Relaxed structures from a DFT study of acetic acid adsorbed on bare TiN(100)

They can include metastable forms and reference structures, such as a clean host or a free molecule. Learned potentials proposed many of the starting structures, and made any amorphous part.

A slab (2 C, 4 H, 52 N, 2 O and 52 Ti atoms), relaxed in r2SCAN+rVV10 with the first 52 atoms held:
112
Lattice="10.77 0 0 0 10.77 0 0 0 27" pbc="T T F"
N 0 0 5
Ti 2.071 0.414 5
N 4.142 0.828 5
Ti 6.213 1.243 5
N 8.285 1.657 5
Ti 10.356 2.071 5
N 1.657 2.485 5
Ti 3.728 2.9 5
N 5.799 3.314 5
Ti 7.87 3.728 5
N 9.941 4.142 5
Ti 1.243 4.557 5
N 3.314 4.971 5
Ti 5.385 5.385 5
N 7.456 5.799 5
Ti 9.527 6.213 5
N 0.828 6.628 5
Ti 2.9 7.042 5
N 4.971 7.456 5
Ti 7.042 7.87 5
N 9.113 8.285 5
Ti 0.414 8.699 5
N 2.485 9.113 5
Ti 4.557 9.527 5
N 6.628 9.941 5
Ti 8.699 10.356 5
Ti 0 0 7.112
N 2.071 0.414 7.112
Ti 4.142 0.828 7.112
N 6.213 1.243 7.112
Ti 8.285 1.657 7.112
N 10.356 2.071 7.112
Ti 1.657 2.485 7.112
N 3.728 2.9 7.112
Ti 5.799 3.314 7.112
N 7.87 3.728 7.112
Ti 9.941 4.142 7.112
N 1.243 4.557 7.112
Ti 3.314 4.971 7.112
N 5.385 5.385 7.112
Ti 7.456 5.799 7.112
N 9.527 6.213 7.112
Ti 0.828 6.628 7.112
N 2.9 7.042 7.112
Ti 4.971 7.456 7.112
N 7.042 7.87 7.112
Ti 9.113 8.285 7.112
N 0.414 8.699 7.112
Ti 2.485 9.113 7.112
N 4.557 9.527 7.112
Ti 6.628 9.941 7.112
N 8.699 10.356 7.112
N 0 -0.001 9.237
Ti 2.071 0.412 9.221
N 4.143 0.828 9.236
Ti 6.215 1.246 9.218
N 8.285 1.654 9.238
Ti 10.355 2.066 9.219
N 1.657 2.486 9.237
Ti 3.731 2.9 9.218
N 5.8 3.314 9.236
Ti 7.868 3.731 9.216
N 9.94 4.145 9.238
Ti 1.243 4.558 9.221
N 3.314 4.972 9.236
Ti 5.385 5.383 9.219
N 7.457 5.801 9.239
Ti 9.524 6.233 9.23
N 0.826 6.628 9.239
Ti 2.894 7.042 9.218
N 4.975 7.457 9.237
Ti 7.061 7.872 9.225
N 9.112 8.285 9.247
N 2.483 9.112 9.237
Ti 4.558 9.528 9.219
N 6.629 9.942 9.239
Ti 8.703 10.338 9.23
Ti 0.397 8.696 9.252
Ti 10.768 0.035 11.225
Ti 4.141 0.833 11.227
Ti 8.28 1.658 11.225
Ti 1.66 2.493 11.227
Ti 5.8 3.314 11.228
Ti 9.938 4.134 11.226
Ti 3.32 4.974 11.227
Ti 7.456 5.794 11.229
Ti 0.833 6.596 11.226
Ti 4.977 7.453 11.224
Ti 2.523 9.117 11.221
Ti 6.619 9.945 11.229
Ti 9.072 8.278 11.335
N 2.075 0.417 11.381
N 6.212 1.247 11.38
N 10.356 2.072 11.385
N 3.73 2.901 11.382
N 7.868 3.727 11.381
N 1.245 4.555 11.384
N 5.384 5.383 11.381
N 9.53 6.197 11.371
N 2.902 7.041 11.381
N 7.025 7.866 11.358
N 0.429 8.702 11.42
N 4.557 9.529 11.384
N 8.695 10.373 11.37
H 0.401 8.742 12.972
O 8.973 8.274 13.508
O 0.32 8.771 14.028
C 9.85 8.51 14.346
C 9.558 8.528 15.81
H 8.531 8.226 15.994
H 9.723 9.537 16.194
H 10.251 7.87 16.334

A slab (2 C, 4 H, 52 N, 2 O and 52 Ti atoms), relaxed in r2SCAN+rVV10 with the first 52 atoms held:
112
Lattice="10.77 0 0 0 10.77 0 0 0 27" pbc="T T F"
N 0 0 5
Ti 2.071 0.414 5
N 4.142 0.828 5
Ti 6.213 1.243 5
N 8.285 1.657 5
Ti 10.356 2.071 5
N 1.657 2.485 5
Ti 3.728 2.9 5
N 5.799 3.314 5
Ti 7.87 3.728 5
N 9.941 4.142 5
Ti 1.243 4.557 5
N 3.314 4.971 5
Ti 5.385 5.385 5
N 7.456 5.799 5
Ti 9.527 6.213 5
N 0.828 6.628 5
Ti 2.9 7.042 5
N 4.971 7.456 5
Ti 7.042 7.87 5
N 9.113 8.285 5
Ti 0.414 8.699 5
N 2.485 9.113 5
Ti 4.557 9.527 5
N 6.628 9.941 5
Ti 8.699 10.356 5
Ti 0 0 7.112
N 2.071 0.414 7.112
Ti 4.142 0.828 7.112
N 6.213 1.243 7.112
Ti 8.285 1.657 7.112
N 10.356 2.071 7.112
Ti 1.657 2.485 7.112
N 3.728 2.9 7.112
Ti 5.799 3.314 7.112
N 7.87 3.728 7.112
Ti 9.941 4.142 7.112
N 1.243 4.557 7.112
Ti 3.314 4.971 7.112
N 5.385 5.385 7.112
Ti 7.456 5.799 7.112
N 9.527 6.213 7.112
Ti 0.828 6.628 7.112
N 2.9 7.042 7.112
Ti 4.971 7.456 7.112
N 7.042 7.87 7.112
Ti 9.113 8.285 7.112
N 0.414 8.699 7.112
Ti 2.485 9.113 7.112
N 4.557 9.527 7.112
Ti 6.628 9.941 7.112
N 8.699 10.356 7.112
Ti 2.073 0.415 9.219
N 4.143 0.829 9.239
Ti 6.218 1.224 9.23
N 8.284 1.656 9.238
Ti 10.356 2.069 9.221
N 1.658 2.485 9.236
Ti 3.729 2.903 9.218
N 5.8 3.31 9.238
Ti 7.869 3.723 9.219
N 9.941 4.143 9.237
Ti 1.246 4.557 9.218
N 3.315 4.971 9.236
Ti 5.383 5.388 9.216
N 7.455 5.802 9.238
Ti 9.528 6.215 9.221
N 0.829 6.629 9.236
Ti 2.9 7.04 9.218
N 4.971 7.457 9.239
Ti 7.039 7.889 9.23
N 9.11 8.284 9.238
Ti 0.409 8.699 9.218
N 2.489 9.114 9.237
Ti 4.576 9.529 9.224
N 6.627 9.942 9.247
N 10.768 10.769 9.237
Ti 8.682 10.353 9.252
Ti 0.038 0.004 11.222
Ti 4.134 0.832 11.229
Ti 8.282 1.691 11.226
Ti 1.656 2.49 11.227
Ti 5.795 3.314 11.225
Ti 9.945 4.15 11.227
Ti 3.315 4.971 11.228
Ti 7.452 5.791 11.225
Ti 0.835 6.63 11.227
Ti 4.971 7.45 11.229
Ti 9.118 8.251 11.226
Ti 2.491 9.11 11.224
Ti 6.586 9.936 11.335
N 2.072 0.416 11.384
N 6.209 1.259 11.37
N 10.36 2.074 11.381
N 3.727 2.904 11.38
N 7.871 3.729 11.385
N 1.245 4.558 11.382
N 5.383 5.384 11.381
N 9.53 6.212 11.384
N 2.899 7.039 11.381
N 7.045 7.854 11.371
N 0.417 8.697 11.381
N 4.54 9.522 11.358
N 8.714 10.359 11.421
H 8.691 10.357 12.972
O 6.488 9.917 13.508
O 8.619 10.346 14.03
C 7.377 10.097 14.347
C 7.1 10.041 15.814
H 6.042 9.879 15.991
H 7.427 0.199 16.283
H 7.683 9.234 16.26

A slab (2 C, 4 H, 52 N, 2 O and 52 Ti atoms), relaxed in r2SCAN+rVV10 with the first 52 atoms held:
112
Lattice="10.77 0 0 0 10.77 0 0 0 27" pbc="T T F"
N 0 0 5
Ti 2.071 0.414 5
N 4.142 0.828 5
Ti 6.213 1.243 5
N 8.285 1.657 5
Ti 10.356 2.071 5
N 1.657 2.485 5
Ti 3.728 2.9 5
N 5.799 3.314 5
Ti 7.87 3.728 5
N 9.941 4.142 5
Ti 1.243 4.557 5
N 3.314 4.971 5
Ti 5.385 5.385 5
N 7.456 5.799 5
Ti 9.527 6.213 5
N 0.828 6.628 5
Ti 2.9 7.042 5
N 4.971 7.456 5
Ti 7.042 7.87 5
N 9.113 8.285 5
Ti 0.414 8.699 5
N 2.485 9.113 5
Ti 4.557 9.527 5
N 6.628 9.941 5
Ti 8.699 10.356 5
Ti 0 0 7.112
N 2.071 0.414 7.112
Ti 4.142 0.828 7.112
N 6.213 1.243 7.112
Ti 8.285 1.657 7.112
N 10.356 2.071 7.112
Ti 1.657 2.485 7.112
N 3.728 2.9 7.112
Ti 5.799 3.314 7.112
N 7.87 3.728 7.112
Ti 9.941 4.142 7.112
N 1.243 4.557 7.112
Ti 3.314 4.971 7.112
N 5.385 5.385 7.112
Ti 7.456 5.799 7.112
N 9.527 6.213 7.112
Ti 0.828 6.628 7.112
N 2.9 7.042 7.112
Ti 4.971 7.456 7.112
N 7.042 7.87 7.112
Ti 9.113 8.285 7.112
N 0.414 8.699 7.112
Ti 2.485 9.113 7.112
N 4.557 9.527 7.112
Ti 6.628 9.941 7.112
N 8.699 10.356 7.112
Ti 2.053 0.414 9.216
N 4.139 0.828 9.233
Ti 6.225 1.239 9.227
N 8.29 1.65 9.238
Ti 10.357 2.044 9.222
N 1.656 2.486 9.234
Ti 3.729 2.906 9.213
N 5.799 3.312 9.232
Ti 7.868 3.715 9.225
N 9.941 4.143 9.234
Ti 1.251 4.555 9.21
N 3.313 4.971 9.231
Ti 5.377 5.385 9.212
N 7.455 5.794 9.236
Ti 9.525 6.234 9.223
N 0.826 6.633 9.234
Ti 2.898 7.035 9.211
N 4.975 7.457 9.233
Ti 7.056 7.881 9.226
Ti 0.393 8.715 9.232
N 2.487 9.113 9.239
Ti 4.568 9.527 9.225
N 6.637 9.944 9.239
Ti 8.71 10.353 9.179
N 9.111 8.292 9.251
N 10.767 10.767 9.281
Ti 4.125 0.835 11.22
Ti 8.269 1.741 11.229
Ti 1.654 2.509 11.223
Ti 5.786 3.31 11.222
Ti 9.947 4.166 11.218
Ti 3.315 4.972 11.225
Ti 7.446 5.775 11.227
Ti 0.846 6.622 11.217
Ti 4.974 7.445 11.221
Ti 2.511 9.098 11.226
Ti 6.544 9.938 11.232
N 10.357 2.096 11.338
Ti 9.104 8.169 11.304
N 0.436 8.681 11.335
Ti 0.129 0.03 11.393
N 2.086 0.422 11.398
N 6.207 1.25 11.374
N 3.729 2.908 11.374
N 7.866 3.73 11.391
N 1.251 4.557 11.375
N 5.378 5.382 11.376
N 9.532 6.201 11.398
N 2.902 7.034 11.377
N 7.023 7.86 11.356
N 4.555 9.523 11.392
N 8.648 10.361 11.655
C 9.046 10.256 13.078
O 10.294 10.687 13.286
O 9.041 8.735 13.375
H 9.903 8.614 13.796
H 7.933 1.153 13.88
H 7.044 10.384 13.919
C 8.03 0.073 14.041
H 8.37 10.68 15.064

A slab (52 N and 52 Ti atoms), relaxed in r2SCAN+rVV10 with the first 52 atoms held:
104
Lattice="10.77 0 0 0 10.77 0 0 0 23" pbc="T T F"
N 0 0 5
Ti 2.071 0.414 5
N 4.142 0.828 5
Ti 6.213 1.243 5
N 8.285 1.657 5
Ti 10.356 2.071 5
N 1.657 2.485 5
Ti 3.728 2.9 5
N 5.799 3.314 5
Ti 7.87 3.728 5
N 9.941 4.142 5
Ti 1.243 4.557 5
N 3.314 4.971 5
Ti 5.385 5.385 5
N 7.456 5.799 5
Ti 9.527 6.213 5
N 0.828 6.628 5
Ti 2.9 7.042 5
N 4.971 7.456 5
Ti 7.042 7.87 5
N 9.113 8.285 5
Ti 0.414 8.699 5
N 2.485 9.113 5
Ti 4.557 9.527 5
N 6.628 9.941 5
Ti 8.699 10.356 5
Ti 0 0 7.112
N 2.071 0.414 7.112
Ti 4.142 0.828 7.112
N 6.213 1.243 7.112
Ti 8.285 1.657 7.112
N 10.356 2.071 7.112
Ti 1.657 2.485 7.112
N 3.728 2.9 7.112
Ti 5.799 3.314 7.112
N 7.87 3.728 7.112
Ti 9.941 4.142 7.112
N 1.243 4.557 7.112
Ti 3.314 4.971 7.112
N 5.385 5.385 7.112
Ti 7.456 5.799 7.112
N 9.527 6.213 7.112
Ti 0.828 6.628 7.112
N 2.9 7.042 7.112
Ti 4.971 7.456 7.112
N 7.042 7.87 7.112
Ti 9.113 8.285 7.112
N 0.414 8.699 7.112
Ti 2.485 9.113 7.112
N 4.557 9.527 7.112
Ti 6.628 9.941 7.112
N 8.699 10.356 7.112
N 0 0 9.24
Ti 2.071 0.414 9.221
N 4.142 0.829 9.239
Ti 6.213 1.242 9.222
N 8.285 1.657 9.239
Ti 10.356 2.071 9.222
N 1.657 2.485 9.239
Ti 3.728 2.9 9.222
N 5.799 3.314 9.24
Ti 7.87 3.728 9.221
N 9.941 4.142 9.239
Ti 1.243 4.556 9.222
N 3.314 4.971 9.239
Ti 5.385 5.385 9.222
N 7.456 5.799 9.24
Ti 9.527 6.213 9.222
N 0.828 6.628 9.239
Ti 2.9 7.042 9.222
N 4.971 7.456 9.239
Ti 7.042 7.87 9.222
N 9.113 8.284 9.239
Ti 0.414 8.699 9.222
N 2.486 9.113 9.24
Ti 4.557 9.527 9.221
N 6.628 9.941 9.238
Ti 8.699 10.356 9.222
Ti 0 0 11.23
Ti 4.142 0.828 11.23
Ti 8.285 1.657 11.23
Ti 1.657 2.485 11.23
Ti 5.8 3.314 11.23
Ti 9.941 4.143 11.23
Ti 3.314 4.971 11.23
Ti 7.456 5.799 11.23
Ti 0.828 6.628 11.23
Ti 4.971 7.456 11.23
Ti 9.113 8.284 11.23
Ti 2.486 9.113 11.23
Ti 6.628 9.941 11.23
N 2.071 0.414 11.383
N 6.213 1.243 11.383
N 10.356 2.071 11.383
N 3.728 2.9 11.383
N 7.87 3.728 11.383
N 1.243 4.556 11.383
N 5.385 5.385 11.383
N 9.527 6.213 11.383
N 2.9 7.042 11.383
N 7.042 7.87 11.383
N 0.414 8.699 11.383
N 4.556 9.527 11.383
N 8.699 10.356 11.383

A slab (2 C, 4 H, 52 N, 2 O and 52 Ti atoms), relaxed in rev-vdW-DF2 with the first 52 atoms held:
112
Lattice="10.7851 0 0 0 10.7851 0 0 0 27.0378" pbc="T T F"
N 0 0 5.007
Ti 2.074 0.415 5.007
N 4.148 0.829 5.007
Ti 6.222 1.245 5.007
N 8.297 1.659 5.007
Ti 10.37 2.074 5.007
N 1.659 2.489 5.007
Ti 3.733 2.904 5.007
N 5.807 3.319 5.007
Ti 7.881 3.733 5.007
N 9.955 4.148 5.007
Ti 1.245 4.563 5.007
N 3.319 4.978 5.007
Ti 5.393 5.393 5.007
N 7.466 5.807 5.007
Ti 9.54 6.222 5.007
N 0.829 6.637 5.007
Ti 2.904 7.052 5.007
N 4.978 7.466 5.007
Ti 7.052 7.881 5.007
N 9.126 8.297 5.007
Ti 0.415 8.711 5.007
N 2.489 9.126 5.007
Ti 4.563 9.54 5.007
N 6.637 9.955 5.007
Ti 8.711 10.37 5.007
Ti 0 0 7.122
N 2.074 0.415 7.122
Ti 4.148 0.829 7.122
N 6.222 1.245 7.122
Ti 8.297 1.659 7.122
N 10.37 2.074 7.122
Ti 1.659 2.489 7.122
N 3.733 2.904 7.122
Ti 5.807 3.319 7.122
N 7.881 3.733 7.122
Ti 9.955 4.148 7.122
N 1.245 4.563 7.122
Ti 3.319 4.978 7.122
N 5.393 5.393 7.122
Ti 7.466 5.807 7.122
N 9.54 6.222 7.122
Ti 0.829 6.637 7.122
N 2.904 7.052 7.122
Ti 4.978 7.466 7.122
N 7.052 7.881 7.122
Ti 9.126 8.297 7.122
N 0.415 8.711 7.122
Ti 2.489 9.126 7.122
N 4.563 9.54 7.122
Ti 6.637 9.955 7.122
N 8.711 10.37 7.122
Ti 2.076 0.416 9.227
Ti 6.227 1.226 9.24
Ti 10.37 2.072 9.23
N 1.66 2.489 9.25
Ti 3.734 2.907 9.227
Ti 7.88 3.729 9.227
Ti 1.247 4.564 9.227
Ti 5.391 5.395 9.225
Ti 9.541 6.223 9.229
N 0.83 6.638 9.25
Ti 2.904 7.05 9.228
Ti 7.049 7.9 9.24
Ti 0.41 8.711 9.227
Ti 4.582 9.543 9.234
N 4.149 0.83 9.252
N 8.296 1.658 9.251
N 5.808 3.315 9.251
N 9.955 4.149 9.25
N 3.32 4.978 9.25
N 7.465 5.81 9.252
N 4.978 7.468 9.252
N 9.123 8.296 9.252
N 2.493 9.126 9.251
N 6.636 9.956 9.258
Ti 8.694 10.367 9.261
N 10.783 10.784 9.25
Ti 0.035 0.004 11.236
Ti 4.14 0.834 11.243
Ti 8.294 1.692 11.24
Ti 1.658 2.493 11.242
Ti 5.803 3.319 11.24
Ti 9.959 4.155 11.242
Ti 3.32 4.978 11.243
Ti 7.463 5.8 11.241
Ti 0.835 6.639 11.242
Ti 4.977 7.461 11.243
Ti 9.132 8.266 11.24
Ti 2.494 9.123 11.239
Ti 6.599 9.95 11.346
N 2.075 0.417 11.398
N 6.218 1.261 11.385
N 10.374 2.077 11.395
N 3.732 2.907 11.394
N 7.882 3.734 11.399
N 1.246 4.564 11.396
N 5.39 5.392 11.395
N 9.543 6.221 11.398
N 2.903 7.05 11.395
N 7.055 7.865 11.386
N 0.418 8.709 11.395
N 4.546 9.536 11.371
N 8.726 10.374 11.439
H 8.7 10.384 13.029
O 6.479 9.93 13.533
O 8.614 10.38 14.085
C 7.359 10.123 14.389
C 7.059 10.087 15.857
H 6.014 9.81 16.023
H 7.259 0.291 16.295
H 7.728 9.372 16.356

A slab (2 C, 4 H, 52 N, 2 O and 52 Ti atoms), relaxed in vdW-DF2 with the first 52 atoms held:
112
Lattice="11.0371 0 0 0 11.0371 0 0 0 27.6696" pbc="T T F"
N 0 0 5.124
Ti 2.122 0.424 5.124
N 4.245 0.849 5.124
Ti 6.367 1.274 5.124
N 8.491 1.698 5.124
Ti 10.613 2.122 5.124
N 1.698 2.547 5.124
Ti 3.821 2.972 5.124
N 5.943 3.396 5.124
Ti 8.065 3.821 5.124
N 10.188 4.245 5.124
Ti 1.274 4.67 5.124
N 3.396 5.094 5.124
Ti 5.519 5.519 5.124
N 7.641 5.943 5.124
Ti 9.763 6.367 5.124
N 0.849 6.792 5.124
Ti 2.972 7.217 5.124
N 5.094 7.641 5.124
Ti 7.217 8.065 5.124
N 9.339 8.491 5.124
Ti 0.424 8.915 5.124
N 2.547 9.339 5.124
Ti 4.67 9.763 5.124
N 6.792 10.188 5.124
Ti 8.915 10.613 5.124
Ti 0 0 7.288
N 2.122 0.424 7.288
Ti 4.245 0.849 7.288
N 6.367 1.274 7.288
Ti 8.491 1.698 7.288
N 10.613 2.122 7.288
Ti 1.698 2.547 7.288
N 3.821 2.972 7.288
Ti 5.943 3.396 7.288
N 8.065 3.821 7.288
Ti 10.188 4.245 7.288
N 1.274 4.67 7.288
Ti 3.396 5.094 7.288
N 5.519 5.519 7.288
Ti 7.641 5.943 7.288
N 9.763 6.367 7.288
Ti 0.849 6.792 7.288
N 2.972 7.217 7.288
Ti 5.094 7.641 7.288
N 7.217 8.065 7.288
Ti 9.339 8.491 7.288
N 0.424 8.915 7.288
Ti 2.547 9.339 7.288
N 4.67 9.763 7.288
Ti 6.792 10.188 7.288
N 8.915 10.613 7.288
Ti 2.126 0.425 9.443
Ti 10.613 2.121 9.448
Ti 3.821 2.975 9.444
Ti 8.064 3.815 9.444
Ti 1.276 4.67 9.445
Ti 5.517 5.522 9.441
Ti 9.764 6.368 9.447
Ti 2.972 7.215 9.445
Ti 0.418 8.915 9.444
N 4.246 0.85 9.479
Ti 6.373 1.249 9.463
N 8.49 1.696 9.479
N 1.698 2.547 9.477
N 5.944 3.392 9.479
N 10.188 4.245 9.477
N 3.398 5.095 9.477
N 7.64 5.945 9.479
N 0.849 6.793 9.477
N 5.095 7.642 9.479
Ti 7.213 8.09 9.463
N 9.336 8.49 9.479
N 2.551 9.34 9.478
Ti 4.694 9.767 9.455
N 6.791 10.188 9.483
Ti 8.892 10.609 9.486
N 11.034 11.036 9.48
Ti 0.034 0.002 11.507
Ti 4.232 0.857 11.513
Ti 8.492 1.73 11.511
Ti 1.694 2.553 11.512
Ti 5.938 3.395 11.511
Ti 10.192 4.255 11.512
Ti 3.398 5.092 11.513
Ti 7.636 5.935 11.511
Ti 0.858 6.795 11.512
Ti 5.092 7.63 11.513
Ti 9.346 8.459 11.51
Ti 2.555 9.335 11.508
N 6.362 1.292 11.643
N 10.617 2.127 11.65
N 7.22 8.046 11.643
N 0.429 8.912 11.649
N 4.652 9.759 11.629
Ti 6.751 10.184 11.625
N 2.121 0.426 11.653
N 3.819 2.975 11.65
N 8.067 3.82 11.654
N 1.275 4.67 11.651
N 5.516 5.517 11.651
N 9.766 6.367 11.653
N 2.971 7.214 11.651
N 8.932 10.617 11.7
H 8.897 10.607 13.466
O 6.632 10.153 13.87
O 8.776 10.576 14.481
C 7.491 10.319 14.752
C 7.17 10.257 16.225
H 6.139 9.947 16.367
H 7.324 0.205 16.671
H 7.848 9.563 16.726
